Relaxed surfaces of CuNi6O12 (I41/amd)

Miller indices refer to the conventional cell with roughly a = 5.7 Å, c = 24.1 Å. A slab's termination, or an adsorbate's site, needn't be the most stable one. Unless it was free, the lattice is the bulk crystal's, which may come from another functional.

A (001) slab (2 Cu, 12 Ni and 24 O atoms, net moment 4.2 μB), relaxed in r2SCAN with the first 13 atoms held:
38
Lattice="5.6091 0 0 0 5.6091 0 0 0 24.459" pbc="T T F"
O 2.805 0.166 10.956
O 2.805 2.639 10.956
Ni 1.402 1.402 11.144
Ni 4.207 1.402 11.144
O 0 0.166 11.332
O 0 2.639 11.332
O 1.239 1.402 13.127
O 4.37 1.402 13.127
Ni 0 2.817 13.185
Ni 0 5.597 13.185
O 1.235 4.207 13.29
O 4.374 4.207 13.29
Cu 2.805 1.402 14.172
O 0 3.024 7.016
O 0 5.39 7.016
Ni 1.387 4.207 7.198
Ni 4.222 4.207 7.198
O 2.805 2.976 7.277
O 2.805 5.438 7.277
Cu 0 1.402 7.859
Ni 2.805 2.822 9.127
O 1.595 4.207 9.136
O 4.014 4.207 9.136
Ni 2.805 5.591 9.127
O 1.523 1.402 9.197
O 4.087 1.402 9.197
O 0 2.97 15.057
O 0 5.444 15.057
O 2.805 2.982 15.195
Ni 1.393 4.207 15.171
Ni 4.216 4.207 15.171
O 2.805 5.432 15.195
O 1.574 4.207 17.027
O 4.035 4.207 17.027
Ni 2.805 0.037 17.181
Ni 2.805 2.768 17.181
O 1.672 1.402 17.441
O 3.937 1.402 17.441

A (112) slab (6 Cu, 36 Ni and 72 O atoms, net moment 10 μB), relaxed in r2SCAN:
114
Lattice="7.9325 0 0 0 12.7465 0 0 0 25.5534" pbc="T T F"
O 6.183 0.406 7.002
O 1.662 12.699 7.317
Ni 7.882 0.216 7.367
O 7.732 2.021 7.621
O 4.265 8.304 7.655
Ni 5.912 1.992 7.813
Ni 5.955 8.365 7.917
O 4.044 2.06 7.973
O 7.838 8.37 7.987
O 2.14 4.059 8.405
O 1.854 10.359 8.432
O 5.806 3.72 8.515
Ni 3.943 3.893 8.468
O 6.124 10.108 8.539
Ni 0.055 10.185 8.517
O 3.79 5.651 8.746
Cu 0.989 2.714 8.824
Cu 3.024 8.937 8.768
O 0.097 11.958 8.925
Ni 1.954 12.125 9.027
Ni 2.047 5.749 9.055
O 0.168 5.86 9.206
O 3.821 12.251 9.169
O 2.044 1.191 9.705
Ni 3.958 1.33 9.664
O 5.792 1.473 9.723
O 1.917 7.568 9.713
Ni 0.016 7.674 9.695
O 6.101 7.818 9.721
O 4.094 3.067 10.28
Ni 5.923 3.22 10.288
O 7.803 9.412 10.315
Ni 5.976 9.585 10.303
O 7.847 3.302 10.393
O 4.059 9.672 10.381
Ni 0.022 5.133 10.922
Ni 3.951 11.51 10.885
O 2.097 11.689 10.856
O 6.078 4.966 10.973
O 1.868 5.314 10.974
O 5.819 11.336 10.964
O 3.833 0.58 11.414
O 0.132 6.953 11.438
Ni 1.957 0.684 11.53
Ni 2.008 7.059 11.551
O 0.105 0.787 11.671
O 3.859 7.16 11.676
O 6.065 2.745 12.128
O 5.824 9.121 12.128
O 1.862 2.435 12.212
Ni 0.013 2.594 12.16
O 2.102 8.814 12.206
Ni 3.948 8.973 12.152
O 7.806 4.397 12.64
O 4.076 10.783 12.612
Cu 4.946 1.335 12.777
Ni 5.944 4.516 12.777
Cu 6.929 7.709 12.777
Ni 5.944 10.901 12.776
O 4.076 4.634 12.941
O 7.806 11.021 12.913
O 1.862 0.236 13.342
O 2.102 6.603 13.348
Ni 0.013 0.077 13.394
O 5.824 6.296 13.425
Ni 3.948 6.444 13.401
O 6.065 12.672 13.425
O 0.105 1.884 13.882
O 3.859 8.258 13.877
Ni 1.957 1.987 14.024
Ni 2.008 8.358 14.003
O 3.833 2.09 14.139
O 0.132 8.465 14.116
O 5.819 4.081 14.59
O 1.868 10.103 14.579
Ni 0.022 10.284 14.631
O 6.078 10.451 14.58
O 2.097 3.728 14.698
Ni 3.951 3.907 14.668
O 4.059 5.745 15.173
Ni 5.976 5.832 15.25
O 7.803 6.005 15.238
O 7.847 12.115 15.161
Ni 5.923 12.198 15.265
O 4.094 12.35 15.273
O 5.792 1.198 15.83
O 2.044 1.48 15.848
O 6.101 7.6 15.833
O 1.917 7.85 15.841
Ni 3.958 1.34 15.889
Ni 0.016 7.744 15.859
O 0.168 9.557 16.348
O 3.821 3.167 16.385
Ni 1.954 3.292 16.526
Ni 2.047 9.668 16.498
O 0.097 3.459 16.628
Cu 0.989 12.703 16.73
Cu 3.024 6.48 16.786
O 3.79 9.766 16.807
Ni 0.055 5.232 17.036
O 6.124 5.31 17.014
O 5.806 11.698 17.039
O 1.854 5.058 17.122
O 2.14 11.359 17.149
Ni 3.943 11.525 17.086
O 4.044 0.611 17.58
O 7.838 7.047 17.566
Ni 5.955 7.052 17.637
Ni 5.912 0.678 17.74
O 7.732 0.65 17.932
O 4.265 7.114 17.898
Ni 7.882 2.454 18.186
O 1.662 2.718 18.237
O 6.183 2.265 18.552
